Relaxed point defects in SbAgV2O8 (C2/m)

Each is one defect in a periodic cell, named by the atoms that it adds and removes. Nearby atoms may have rearranged, and its site needn't be the most stable one. Unless it was free, the lattice is the bulk crystal's, which may come from another functional.

N in place of one O atom (Ag6NO47Sb6V12, charge +1), relaxed in r2SCAN:
72
Lattice="4.333 -8.5147 0.1054 -8.3635 0 6.9104 -8.9686 0 -7.3321" pbc="T T T"
O -9.198 -1.356 -5.908
O -4.891 -7.151 -5.811
V -5.884 -5.682 -5.695
O -10.94 -2.874 -4.375
O -6.679 -5.686 -4.268
O -2.344 -8.448 -4.047
Ag -8.826 -0.16 -3.789
Ag -8.812 -5.718 -3.737
Ag -4.504 -2.783 -3.68
O -6.642 -8.492 -3.157
O -6.67 -2.878 -3.176
O -2.278 -5.733 -3.11
V -11.748 -5.657 -1.833
V -7.42 -8.512 -1.715
V -3.061 -5.694 -1.657
O -12.749 -4.193 -1.704
V -7.422 -2.857 -1.724
O -12.742 -1.471 -1.714
O -8.405 -4.327 -1.58
O -8.418 -1.378 -1.597
V -3.057 -0.031 -1.646
O -4.063 -7.154 -1.53
O -8.447 -7.068 -1.526
O 0.285 -4.383 -1.528
O -4.063 -4.239 -1.498
O -4.055 -1.506 -1.54
O 0.26 -7.085 -1.425
O -14.948 -2.856 -0.679
O -10.619 -5.63 -0.536
O -6.256 -2.84 -0.454
O -6.267 -8.503 -0.439
O -1.915 -5.686 -0.383
O -1.913 -0.021 -0.357
Sb -12.968 -8.508 -0.316
Sb -13.008 -2.828 -0.291
Sb -4.32 -8.501 -0.1
Sb -8.68 -5.661 -0.138
Sb -4.314 -2.847 -0.109
Sb 0.039 -5.687 -0.047
O -11.039 -8.462 0.073
O -6.694 -5.649 0.124
O -11.064 -2.816 0.057
O -2.381 -8.508 0.241
O -2.372 -2.848 0.231
O 1.973 -5.684 0.314
O -13.26 -4.202 1.109
O -13.251 -1.453 1.103
O -8.878 -4.211 1.201
O -8.929 -1.311 1.23
O -4.564 -7.098 1.278
O -0.203 -4.289 1.326
O -4.593 -4.185 1.333
V -9.919 -2.79 1.346
O -4.544 -1.453 1.27
V -9.928 -8.48 1.407
N -8.892 -6.986 1.425
O -0.228 -7.029 1.378
V -5.588 -5.658 1.424
V -1.214 -8.504 1.514
V -1.214 -2.844 1.509
O -6.438 -5.69 2.844
O -10.683 -2.826 2.792
O -1.952 -8.495 2.969
Ag -8.558 -5.903 3.242
Ag -4.131 -8.489 3.462
Ag -4.134 -2.787 3.468
O -10.657 -0.022 3.824
O -6.322 -2.825 3.921
O -1.998 -5.666 4.063
V -7.107 -2.864 5.349
O -8.092 -1.392 5.527
O -3.766 -7.144 5.61
